Relaxed surfaces of CsAl2GaAs2Te2 (I-4m2)

Miller indices refer to the conventional cell with roughly a = 4.1 Å, c = 27.4 Å. A slab's termination, or an adsorbate's site, needn't be the most stable one. Unless it was free, the lattice is the bulk crystal's, which may come from another functional.

A (001) slab (4 Al, 4 As, 2 Cs, 2 Ga and 4 Te atoms), relaxed in r2SCAN+D3(BJ):
16
Lattice="5.8195 0 0 0 5.8195 0 0 0 30.0287" pbc="T T F"
Cs 1.455 1.455 8.547
Te 4.365 1.455 10.651
Te 1.455 4.365 10.658
Al 2.931 2.927 12.264
Al 5.798 5.802 12.264
As 1.455 1.455 13.612
As 4.365 4.365 13.653
Ga 2.892 0 15.014
Ga 0.018 2.91 15.014
As 4.365 1.455 16.375
As 1.455 4.365 16.417
Al 5.798 0.017 17.765
Al 2.931 2.893 17.765
Te 1.455 1.455 19.371
Te 4.365 4.365 19.378
Cs 1.455 4.365 21.482

A (001) slab (8 Al, 8 As, 4 Cs, 4 Ga and 8 Te atoms), relaxed in r2SCAN+D3(BJ) with the first 18 atoms held:
32
Lattice="5.8195 0 0 0 5.8195 0 0 0 43.6773" pbc="T T F"
Ga 2.91 0 15.014
Ga 0 2.91 15.014
As 4.365 1.455 16.394
As 1.455 4.365 16.394
Al 0 0 17.761
Al 2.91 2.91 17.761
Te 1.455 1.455 19.37
Te 4.365 4.365 19.37
Cs 4.365 1.455 21.839
Cs 1.455 4.365 21.839
Te 1.455 1.455 24.308
Te 4.365 4.365 24.308
Al 2.91 0 25.916
Al 0 2.91 25.916
As 4.365 1.455 27.283
As 1.455 4.365 27.283
Ga 0 0 28.663
Ga 2.91 2.91 28.663
Cs 1.455 1.455 8.542
Te 4.365 1.455 10.652
Te 1.455 4.365 10.652
Al 2.924 2.924 12.262
Al 5.805 5.805 12.262
As 1.455 1.455 13.62
As 4.365 4.365 13.644
As 1.455 1.455 30.033
As 4.365 4.365 30.057
Al 2.895 0.014 31.415
Al 0.015 2.895 31.415
Te 4.365 1.455 33.026
Te 1.455 4.365 33.025
Cs 4.365 4.365 35.135
